Relaxed point defects in NbV2C2 (R-3m)

Each is one defect in a periodic cell, named by the atoms that it adds and removes. Nearby atoms may have rearranged, and its site needn't be the most stable one. Unless it was free, the lattice is the bulk crystal's, which may come from another functional.

One interstitial P atom (C26Nb13PV26), relaxed in r2SCAN with the lattice free:
66
Lattice="-4.5679 -4.3955 7.0476 -6.0905 1.7582 -7.0476 1.5226 -6.1537 -7.0476" pbc="T T T"
Nb -4.563 -4.391 -14.071
P -6.088 -5.275 -10.809
V -4.5 -4.368 -9.383
C -6.088 -5.275 -8.393
C -3.017 -5.289 -8.426
C -4.565 -2.616 -8.449
Nb -7.614 -6.151 -7.051
Nb -4.565 -6.159 -7.051
Nb -6.083 -3.515 -7.051
Nb -3.036 -3.516 -7.051
Nb -4.547 -0.887 -7.083
Nb -1.525 -6.155 -7.024
C -9.102 -6.993 -5.67
C -6.098 -7.032 -5.662
C -3.093 -7.026 -5.67
C -7.604 -4.388 -5.662
C -4.561 -4.406 -5.662
C -1.555 -4.359 -5.673
C -6.068 -1.806 -5.67
C -3.036 -1.758 -5.673
C -4.515 0.891 -5.673
C 0.003 -7.033 -5.579
V -1.767 -8.058 -4.67
V -4.6 -7.932 -4.658
V -6.088 -5.275 -4.656
V -9.133 -5.235 -4.658
V 0 -4.988 -4.67
V -4.53 -2.659 -4.658
V -1.533 -2.604 -4.654
V -5.838 -0.141 -4.67
V -3.007 -0.006 -4.654
V -7.587 -7.889 -4.649
V -3.075 -5.266 -4.649
V -7.602 -2.67 -4.649
V -6.069 -8.796 -2.405
V -3.058 -8.81 -2.409
V -7.599 -6.156 -2.412
V -4.569 -6.143 -2.412
V -9.146 -3.53 -2.405
V -6.095 -3.526 -2.412
V -3.047 -3.499 -2.405
V -0.006 -3.494 -2.409
V -4.541 -0.883 -2.409
V -1.52 -0.88 -2.379
V -1.576 -6.112 -2.335
V -7.619 -0.95 -2.335
C -4.57 -9.676 -1.378
C -6.089 -7.034 -1.411
C -3.061 -7.044 -1.402
C -7.61 -4.395 -1.411
C -4.564 -4.397 -1.411
C -1.52 -4.366 -1.379
C -9.158 -1.774 -1.379
C -6.069 -1.77 -1.402
C -3.036 -1.761 -1.378
C 0.001 -1.752 -1.378
Nb -4.567 -7.893 -0.036
Nb -6.088 -5.275 -0.019
Nb -3.047 -5.27 -0.004
Nb -7.612 -2.644 -0.004
Nb -4.581 -2.65 -0.036
Nb -1.517 -2.642 0.024
C -4.569 -6.149 1.375
C -3.057 -3.566 1.375
C -6.09 -3.523 1.375
V -4.588 -4.424 2.393
